Relaxed point defects in Na6Sn2B4SO16 (Fd-3)

Each is one defect in a periodic cell, named by the atoms that it adds and removes. Nearby atoms may have rearranged, and its site needn't be the most stable one. Unless it was free, the lattice is the bulk crystal's, which may come from another functional.

Ca in place of one Na atom (B8CaNa11O32S2Sn4, charge -1), loosely relaxed in r2SCAN:
58
Lattice="-7.0187 0 7.0187 0 7.0187 7.0187 -7.0187 7.0187 0" pbc="T T T"
Na -2.298 1.597 1.754
Na -5.322 4.75 1.79
O -7.446 7.237 1.962
O -3.193 5.049 2.99
B -6.587 7.456 3.015
O -5.559 6.567 3.255
Sn -3.563 6.974 3.572
O -2.003 3.15 3.831
B -3.138 3.953 3.841
O -6.808 8.498 3.888
O -9.603 6.147 4.394
O -7.869 4.465 4.463
O -4.195 3.672 4.637
Na -5.285 1.732 4.83
Na -8.821 8.302 5.216
Na -5.808 5.238 5.251
S -8.772 5.301 5.281
O -6.462 10.971 5.366
O -3.92 6.617 5.556
Na -5.477 8.717 5.843
O -9.652 4.433 6.102
O -7.97 6.177 6.173
O -10.74 8.433 6.543
B -7.244 10.864 6.507
O -6.689 1.962 6.609
O -1.948 7.531 6.567
B -3.085 6.732 6.681
Sn -3.505 3.671 6.805
O -7.77 9.665 6.801
Sn -0.025 6.977 6.963
O -5.606 3.989 7.218
O -12.064 6.569 7.287
O -7.36 11.979 7.345
B -6.556 3.036 7.458
B -11.03 7.476 7.458
O -3.384 6.129 7.83
O -4.498 9.564 7.974
O -6.106 7.751 8.125
Na -8.786 5.181 8.245
O -7.463 3.181 8.504
O -10.198 7.334 8.569
Ca -8.322 8.725 8.698
Na -5.295 5.692 8.795
S -5.301 8.729 8.897
Na -8.843 12.301 9.248
O -9.861 10.248 9.348
O -6.254 9.602 9.641
O -4.417 8.035 9.839
O -7.294 5.515 10.048
B -10.928 10.008 10.149
O -12.022 10.856 10.135
Sn -7.009 3.498 10.483
O -8.533 7.433 10.717
B -7.489 6.542 10.94
O -10.91 8.942 11.051
O -6.609 6.768 11.964
Na -8.743 9.325 12.207
Na -11.736 12.379 12.166

Ca in place of one Na atom (B8CaNa11O32S2Sn4, atomic moments summing to 0.8 μB), loosely relaxed in r2SCAN:
58
Lattice="-7.0187 0 7.0187 0 7.0187 7.0187 -7.0187 7.0187 0" pbc="T T T"
Na -2.255 1.712 1.785
Na -5.291 4.763 1.779
O -7.447 7.274 2.001
O -3.187 5.038 3.027
B -6.564 7.48 3.036
O -5.529 6.591 3.241
Sn -3.531 6.985 3.529
O -1.995 3.13 3.826
B -3.093 3.969 3.901
O -6.758 8.52 3.916
O -7.909 4.426 4.425
O -9.633 6.123 4.393
Na -5.264 1.742 4.789
O -4.102 3.721 4.788
Na -8.815 8.275 5.218
S -8.787 5.277 5.265
Na -5.808 5.26 5.272
O -3.916 6.689 5.52
O -6.511 10.882 5.456
Na -5.297 8.762 5.757
O -9.645 4.411 6.109
O -7.959 6.148 6.136
B -7.361 10.918 6.543
O -6.692 1.98 6.612
B -3.059 6.621 6.61
O -10.765 8.49 6.563
O -1.986 7.489 6.686
O -8.175 9.858 6.821
Sn -3.509 3.605 6.918
Sn -0.015 7.006 7.008
O -5.556 3.968 7.271
O -12.044 6.605 7.319
O -7.337 12.01 7.399
B -6.539 3.036 7.485
B -11.006 7.499 7.467
O -3.321 5.73 7.605
O -4.427 9.61 7.941
O -6.088 7.845 7.965
Na -8.78 5.171 8.248
O -7.437 3.19 8.527
O -10.127 7.331 8.539
Ca -8.288 8.733 8.727
Na -5.259 5.74 8.792
S -5.252 8.747 8.806
O -10 10.251 9.076
Na -8.819 12.322 9.277
O -6.186 9.587 9.611
O -4.406 7.947 9.705
B -10.956 10.039 10.044
O -7.282 5.53 10.076
O -12.018 10.906 10.168
Sn -7.004 3.516 10.517
O -8.512 7.455 10.746
O -10.82 8.992 10.939
B -7.479 6.55 10.975
O -6.61 6.748 12.013
Na -11.762 12.332 12.24
Na -8.772 9.299 12.305

F in place of one O atom (B8FNa12O31S2Sn4, charge -1), loosely relaxed in r2SCAN:
58
Lattice="-7.0187 0 7.0187 0 7.0187 7.0187 -7.0187 7.0187 0" pbc="T T T"
Na -5.211 4.729 1.689
Na -2.257 1.84 1.755
O -7.443 7.36 2.055
O -3.21 5.053 3.143
O -5.445 6.546 3.143
B -6.602 7.21 3.087
O -2.125 3.02 3.741
B -3.059 3.965 3.994
F -7.041 7.647 4.35
O -7.921 4.514 4.453
O -9.601 6.249 4.508
Na -5.214 1.732 4.747
O -3.955 3.839 5.055
S -8.811 5.314 5.342
Na -8.908 8.347 5.294
Na -5.779 5.32 5.367
O -3.937 6.807 5.508
O -6.471 10.795 5.711
Na -5.205 8.891 5.79
O -9.727 4.407 6.067
O -7.989 6.073 6.306
O -6.669 1.964 6.526
B -3.059 6.588 6.552
O -10.816 8.533 6.615
B -7.457 11.028 6.602
O -8.535 10.159 6.705
O -2.016 7.466 6.757
Sn -3.514 3.525 7.039
O -12.048 6.615 7.321
B -6.642 3.075 7.371
O -5.515 3.898 7.357
O -3.285 5.555 7.432
B -11.009 7.502 7.503
O -7.39 12.099 7.505
O -6.089 7.932 7.888
O -4.366 9.627 7.95
O -7.693 3.369 8.149
Na -8.826 5.266 8.32
O -10.105 7.294 8.521
Na -8.231 8.73 8.693
Na -5.284 5.781 8.792
S -5.247 8.769 8.776
O -9.996 10.173 8.983
Na -8.947 12.323 9.33
O -4.421 7.895 9.639
O -6.114 9.626 9.62
O -7.27 5.533 10.074
B -10.855 10.18 10.076
O -11.602 11.265 10.342
Sn -13.904 10.482 10.4
Sn -10.487 7.052 10.524
O -8.502 7.452 10.826
O -10.87 9.045 10.902
B -7.475 6.528 10.988
O -6.61 6.695 12.047
Na -8.763 9.325 12.323
Na -11.784 12.314 12.308
Sn -7.027 7.031 14.031

F in place of one O atom (B8FNa12O31S2Sn4, atomic moments summing to 0.8 μB), loosely relaxed in r2SCAN:
58
Lattice="-7.0187 0 7.0187 0 7.0187 7.0187 -7.0187 7.0187 0" pbc="T T T"
Na -5.202 4.72 1.691
Na -2.253 1.808 1.782
O -7.41 7.35 2.057
O -3.158 5.036 3.132
B -6.577 7.2 3.092
O -5.466 6.465 3.19
O -2.012 3.061 3.8
B -3.011 3.978 4.008
F -6.964 7.811 4.303
O -7.903 4.47 4.424
O -9.608 6.185 4.448
Na -5.254 1.777 4.761
O -3.915 3.815 5.041
S -8.795 5.28 5.295
Na -5.763 5.28 5.333
Na -8.902 8.295 5.319
O -3.91 6.776 5.511
O -6.549 10.821 5.584
Na -5.243 8.845 5.806
O -9.69 4.373 6.055
O -7.971 6.071 6.235
O -6.717 2.007 6.587
B -3.031 6.57 6.556
O -10.83 8.544 6.63
B -7.481 11.026 6.571
O -8.522 10.137 6.742
O -2 7.461 6.769
Sn -7.019 0.026 7.024
Sn -10.522 10.546 7.042
O -5.503 3.931 7.322
O -12.048 6.616 7.322
B -6.584 3.081 7.446
O -3.236 5.532 7.436
B -11.013 7.504 7.511
O -7.34 12.082 7.46
O -6.092 7.944 7.904
O -4.375 9.641 7.944
Na -8.804 5.273 8.266
O -7.553 3.345 8.372
O -10.11 7.293 8.529
Na -5.271 5.821 8.744
Na -8.244 8.757 8.738
S -5.244 8.783 8.787
O -10.063 10.216 9.024
Na -8.847 12.272 9.303
O -6.113 9.642 9.626
O -4.407 7.92 9.653
B -10.994 10.115 10.038
O -7.302 5.588 10.084
O -11.862 11.15 10.265
Sn -6.946 3.582 10.458
Sn -10.511 7.028 10.528
O -8.531 7.497 10.84
O -11.011 8.993 10.853
B -7.496 6.594 11.002
O -6.616 6.745 12.046
Na -8.774 9.311 12.318
Na -11.768 12.336 12.267
